Relaxed structures: R3m CsGeI3(11-20) on Pm-3m K3AuO(110)

3 cells of CsGeI3(11-20) on 4 of K3AuO(110), with [0001] along [001]; the film is strained by +1.5% and −1.4% in the plane and +0.0% along its normal. The learned potential PET-MAD placed the film on the substrate, for up to three pairs of terminations. DFT then relaxed up to 6 Å on each side of the interface, with the rest of the substrate held and the rest of the film rigid, and the same atoms of each slab alone.

The interface (24 Au, 18 Cs, 18 Ge, 54 I, 72 K and 24 O atoms), relaxed in r2SCAN+rVV10:
210
Lattice="10.371 0 0 0 14.6668 0 0 0 61.44" pbc="T T F"
K 2.588 2.063 6.951
K 7.773 2.063 6.951
K 2.588 9.396 6.951
K 7.773 9.396 6.951
O 2.59 0.08 8.345
O 7.776 0.08 8.345
K 0.002 6.961 8.315
K 5.188 6.961 8.315
O 2.59 7.414 8.345
O 7.776 7.414 8.345
K 0.002 14.295 8.315
K 5.188 14.295 8.315
Au 5.181 3.418 8.589
Au 10.367 3.418 8.589
Au 5.181 10.751 8.589
Au 10.367 10.751 8.589
K 2.59 5.343 10.006
K 7.775 5.343 10.006
K 2.59 12.677 10.006
K 7.775 12.677 10.006
K 2.592 1.646 10.395
K 7.778 1.646 10.395
K 2.592 8.979 10.395
K 7.778 8.979 10.395
Au 0 0 12.021
Au 5.186 0 12.021
K 0 3.667 12.021
O 2.593 3.667 12.021
K 5.186 3.667 12.021
O 7.778 3.667 12.021
Au 0 7.333 12.021
Au 5.186 7.333 12.021
K 0 11 12.021
O 2.593 11 12.021
K 5.186 11 12.021
O 7.778 11 12.021
K 2.593 1.833 13.854
K 7.778 1.833 13.854
K 2.593 5.5 13.854
K 7.778 5.5 13.854
K 2.593 9.167 13.854
K 7.778 9.167 13.854
K 2.593 12.833 13.854
K 7.778 12.833 13.854
K 0 0 15.688
O 2.593 0 15.688
K 5.186 0 15.688
O 7.778 0 15.688
Au 0 3.667 15.688
Au 5.186 3.667 15.688
K 0 7.333 15.688
O 2.593 7.333 15.688
K 5.186 7.333 15.688
O 7.778 7.333 15.688
Au 0 11 15.688
Au 5.186 11 15.688
K 2.593 1.833 17.521
K 7.778 1.833 17.521
K 2.593 5.5 17.521
K 7.778 5.5 17.521
K 2.593 9.167 17.521
K 7.778 9.167 17.521
K 2.593 12.833 17.521
K 7.778 12.833 17.521
Au 0 0 19.354
Au 5.186 0 19.354
K 0 3.667 19.354
O 2.593 3.667 19.354
K 5.186 3.667 19.354
O 7.778 3.667 19.354
Au 0 7.333 19.354
Au 5.186 7.333 19.354
K 0 11 19.354
O 2.593 11 19.354
K 5.186 11 19.354
O 7.778 11 19.354
K 2.593 1.833 21.188
K 7.778 1.833 21.188
K 2.593 5.5 21.188
K 7.778 5.5 21.188
K 2.593 9.167 21.188
K 7.778 9.167 21.188
K 2.593 12.833 21.188
K 7.778 12.833 21.188
Au 5.168 3.622 22.935
Au 10.356 3.609 22.892
Au 0.005 10.943 22.922
Au 5.195 10.949 22.922
O 2.59 0.05 23.043
O 7.783 0.042 23.02
O 2.575 7.302 22.977
K 5.174 7.293 22.971
O 7.77 7.32 22.998
K 10.36 7.313 23.002
K 0.004 0.039 23.072
K 5.184 0.078 23.081
K 7.82 12.686 24.644
K 2.505 5.275 24.701
K 7.796 5.259 24.657
K 2.589 12.701 24.701
K 2.539 8.962 24.983
K 7.821 8.995 25.006
K 7.83 1.695 25.145
K 2.507 1.694 25.208
Au 5.069 7.099 26.243
Au 10.324 7.099 26.375
O 2.633 10.991 26.54
Au 0.048 14.349 26.508
Au 5.218 14.386 26.469
K 5.243 10.559 26.616
O 7.85 11.09 26.586
O 7.699 3.79 26.736
O 2.548 3.826 26.805
K 0.052 10.607 26.838
K 5.131 3.235 27.07
K 10.291 3.34 27.384
K 7.478 5.939 27.981
K 2.595 5.909 28.145
K 7.84 13.011 28.114
K 2.877 12.676 28.285
I 2.427 1.109 29.877
I 5.854 10.809 30.012
I 9.932 5.882 30.236
I 5.428 6.795 31.209
I 8.987 1.968 31.585
Ge 7.809 4.522 31.58
Ge 4.042 9.367 31.605
I 1.949 11.704 31.568
Ge 0.707 14.379 31.554
Cs 8.809 9.153 32.158
Cs 5.275 14.037 32.201
Cs 2.157 4.128 32.279
I 1.914 7.856 33.711
I 8.785 12.805 33.722
I 5.475 2.985 33.765
I 1.798 0.528 33.9
I 5.229 10.208 33.904
I 8.644 5.48 33.97
Ge 4.016 1.844 35.946
Cs 8.893 1.882 35.942
I 1.907 4.327 35.943
Ge 0.558 6.733 35.946
Cs 5.436 6.771 35.942
I 8.821 9.216 35.943
Ge 7.472 11.622 35.946
Cs 1.979 11.659 35.942
I 5.364 14.104 35.943
I 5.403 3.121 37.986
I 1.946 8.009 37.986
I 8.86 12.899 37.986
I 1.94 0.677 38.066
I 8.854 5.566 38.066
I 5.397 10.455 38.066
I 8.821 1.882 40.113
Cs 1.979 4.326 40.112
Ge 7.472 4.288 40.116
I 5.364 6.771 40.113
Ge 4.016 9.177 40.116
Cs 8.893 9.215 40.112
I 1.907 11.66 40.113
Ge 0.558 14.066 40.116
Cs 5.436 14.104 40.112
I 1.946 0.676 42.156
I 5.397 3.121 42.236
I 8.86 5.565 42.156
I 1.94 8.01 42.236
I 5.403 10.454 42.156
I 8.854 12.899 42.236
Ge 4.016 1.844 44.286
Cs 8.893 1.882 44.282
I 1.907 4.327 44.283
Ge 0.558 6.733 44.286
Cs 5.436 6.771 44.282
I 8.821 9.216 44.283
Ge 7.472 11.622 44.286
Cs 1.979 11.659 44.282
I 5.364 14.104 44.283
I 5.403 3.121 46.327
I 1.946 8.009 46.327
I 8.86 12.899 46.327
I 1.94 0.677 46.406
I 8.854 5.566 46.406
I 5.397 10.455 46.406
I 8.821 1.882 48.454
Cs 1.979 4.326 48.453
Ge 7.472 4.288 48.457
I 5.364 6.771 48.454
Ge 4.016 9.177 48.457
Cs 8.893 9.215 48.453
I 1.907 11.66 48.454
Ge 0.558 14.066 48.457
Cs 5.436 14.104 48.453
I 5.28 2.993 50.464
I 1.823 7.882 50.464
I 8.737 12.771 50.464
I 1.928 0.557 50.593
I 8.842 5.446 50.593
I 5.385 10.335 50.593
Cs 8.907 1.783 52.311
Cs 5.45 6.672 52.311
Cs 1.993 11.561 52.311
I 1.981 4.428 52.775
I 8.895 9.317 52.775
I 5.438 14.206 52.775
Ge 4.28 2.072 52.857
Ge 0.823 6.961 52.857
Ge 7.737 11.85 52.857
I 6.062 3.375 54.439
I 2.605 8.264 54.439
I 9.519 13.153 54.439

The strained slab of R3m CsGeI3(11-20) alone (18 Cs, 18 Ge and 54 I atoms), relaxed in r2SCAN+rVV10:
90
Lattice="10.371 0 0 0 14.6668 0 0 0 38.4" pbc="T T F"
I 2.603 0.915 6.977
I 9.515 5.8 6.975
I 6.069 10.702 6.981
Ge 7.755 4.516 8.57
Ge 4.307 9.412 8.569
Ge 0.844 14.294 8.57
I 8.925 2.007 8.665
I 5.485 6.907 8.671
I 2.021 11.79 8.667
Cs 1.994 4.226 9.087
Cs 8.924 9.12 9.085
Cs 5.469 14.02 9.085
I 5.394 3.016 10.828
I 1.941 7.899 10.829
I 8.854 12.79 10.829
I 1.831 0.566 10.948
I 8.748 5.449 10.947
I 5.288 10.347 10.951
Ge 4.032 1.858 12.948
Cs 8.909 1.896 12.943
I 1.924 4.341 12.945
Ge 0.575 6.747 12.948
Cs 5.453 6.785 12.943
I 8.838 9.23 12.945
Ge 7.489 11.636 12.948
Cs 1.996 11.674 12.943
I 5.38 14.119 12.945
I 5.419 3.135 14.988
I 1.962 8.024 14.988
I 8.876 12.913 14.988
I 1.957 0.691 15.067
I 8.871 5.58 15.067
I 5.414 10.469 15.067
I 8.838 1.897 17.115
Cs 1.996 4.341 17.114
Ge 7.489 4.303 17.118
I 5.38 6.786 17.115
Ge 4.032 9.192 17.118
Cs 8.909 9.23 17.114
I 1.924 11.674 17.115
Ge 0.575 14.081 17.118
Cs 5.453 14.118 17.114
I 1.962 0.691 19.158
I 5.414 3.136 19.238
I 8.876 5.58 19.158
I 1.957 8.025 19.238
I 5.419 10.468 19.158
I 8.871 12.913 19.238
Ge 4.032 1.858 21.288
Cs 8.91 1.896 21.284
I 1.924 4.341 21.285
Ge 0.575 6.747 21.288
Cs 5.453 6.785 21.284
I 8.838 9.23 21.285
Ge 7.489 11.636 21.288
Cs 1.996 11.674 21.284
I 5.38 14.119 21.285
I 5.419 3.135 23.328
I 1.962 8.024 23.328
I 8.876 12.913 23.328
I 1.957 0.691 23.408
I 8.871 5.58 23.408
I 5.414 10.469 23.408
I 8.838 1.897 25.455
Cs 1.996 4.341 25.454
Ge 7.489 4.303 25.458
I 5.38 6.786 25.455
Ge 4.032 9.192 25.458
Cs 8.91 9.23 25.454
I 1.924 11.674 25.455
Ge 0.575 14.081 25.458
Cs 5.453 14.118 25.454
I 5.297 3.007 27.466
I 1.84 7.896 27.466
I 8.754 12.785 27.466
I 1.945 0.572 27.595
I 8.859 5.461 27.595
I 5.402 10.35 27.595
Cs 8.924 1.798 29.313
Cs 5.466 6.686 29.313
Cs 2.01 11.575 29.313
I 1.998 4.442 29.777
I 8.912 9.332 29.777
I 5.455 14.22 29.777
Ge 4.296 2.087 29.859
Ge 0.84 6.976 29.859
Ge 7.754 11.865 29.859
I 6.079 3.39 31.44
I 2.622 8.278 31.44
I 9.536 13.167 31.44
